Relaxed crystal structures

Co2ZrGa (Fm-3m), relaxed in r2SCAN:
{"group": "Fm-3m", "cell": {"a": 6.066}, "sites": [["Co", "8c", 0.25, 0.25, 0.25], ["Zr", "4a", 0, 0, 0], ["Ga", "4b", 0.5, 0.5, 0.5]]}

Fe2ZrAl (Fm-3m), relaxed in PBE:
{"group": "Fm-3m", "cell": {"a": 6.051}, "sites": [["Fe", "8c", 0.25, 0.25, 0.25], ["Zr", "4a", 0, 0, 0], ["Al", "4b", 0.5, 0.5, 0.5]]}

Fe2ZrSb (Fm-3m), relaxed in r2SCAN:
{"group": "Fm-3m", "cell": {"a": 6.285}, "sites": [["Fe", "8c", 0.25, 0.25, 0.25], ["Zr", "4a", 0, 0, 0], ["Sb", "4b", 0.5, 0.5, 0.5]]}

Co2ZrGe (P63/mmc), relaxed in r2SCAN:
{"group": "P6_3/mmc", "cell": {"a": 4.081, "c": 8.038}, "sites": [["Co", "4f", "1/3", "2/3", 0.5968], ["Zr", "2c", "1/3", "2/3", 0.25], ["Ge", "2a", 0, 0, 0]]}

Co2ZrIn (Fm-3m), relaxed in PBEsol:
{"group": "Fm-3m", "cell": {"a": 6.187}, "sites": [["Co", "8c", 0.25, 0.25, 0.25], ["Zr", "4a", 0, 0, 0], ["In", "4b", 0.5, 0.5, 0.5]]}
